Relaxed structures: SrFCl

Films of SrFCl with (11-20) faces were cut to different thicknesses. Each has the bulk's composition, and bare surfaces. Indices refer to the conventional cell of the ordered crystal (P63/mmc). The in-plane lattice was held at the bulk's, and all atoms relaxed.

The (11-20) surface of SrFCl (P63/mmc), 4.1 Å film, relaxed in PBEsol (Quantum ESPRESSO):
12
Lattice="8.2373 0 0 0 7.1342 0 0 0 15.0595" pbc="T T F"
F 6.178 0.643 6.263
F 2.059 6.491 6.263
Cl 0 3.567 6.42
Cl 4.119 3.567 6.42
Sr 2.059 1.506 7.001
Sr 6.178 5.629 7.001
Sr 6.178 2.061 8.058
Sr 2.059 5.073 8.058
Cl 0 0 8.64
Cl 4.119 0 8.64
F 2.059 2.924 8.796
F 6.178 4.21 8.796

The (11-20) surface of SrFCl (P63/mmc), 6.2 Å film, relaxed in PBEsol (Quantum ESPRESSO):
18
Lattice="8.2373 0 0 0 7.1342 0 0 0 17.1189" pbc="T T F"
Cl 0 3.567 6.428
Cl 4.119 3.567 6.428
F 6.178 0.806 6.49
F 2.059 6.328 6.49
Sr 2.059 1.442 6.586
Sr 6.178 5.692 6.586
Cl 0 0 8.559
Cl 4.119 0 8.559
Sr 6.178 2.133 8.559
F 2.059 2.569 8.559
F 6.178 4.566 8.559
Sr 2.059 5.001 8.559
Sr 2.059 1.442 10.533
Sr 6.178 5.692 10.533
F 6.178 0.806 10.629
F 2.059 6.328 10.629
Cl 0 3.567 10.691
Cl 4.119 3.567 10.691

The (11-20) surface of SrFCl (P63/mmc), 8.2 Å film, relaxed in PBEsol (Quantum ESPRESSO):
24
Lattice="8.2373 0 0 0 7.1342 0 0 0 19.1784" pbc="T T F"
F 6.178 0.849 6.344
F 2.059 6.285 6.344
Cl 0 3.567 6.499
Cl 4.119 3.567 6.499
Sr 2.059 1.367 6.753
Sr 6.178 5.767 6.753
Sr 6.178 2.217 8.296
Sr 2.059 4.917 8.296
Cl 0 0 8.482
Cl 4.119 0 8.482
F 2.059 2.501 8.745
F 6.178 4.633 8.745
F 6.178 1.066 10.433
F 2.059 6.069 10.433
Cl 0 3.567 10.697
Cl 4.119 3.567 10.697
Sr 2.059 1.35 10.883
Sr 6.178 5.784 10.883
Sr 6.178 2.2 12.425
Sr 2.059 4.934 12.425
Cl 0 0 12.679
Cl 4.119 0 12.679
F 2.059 2.718 12.834
F 6.178 4.416 12.834
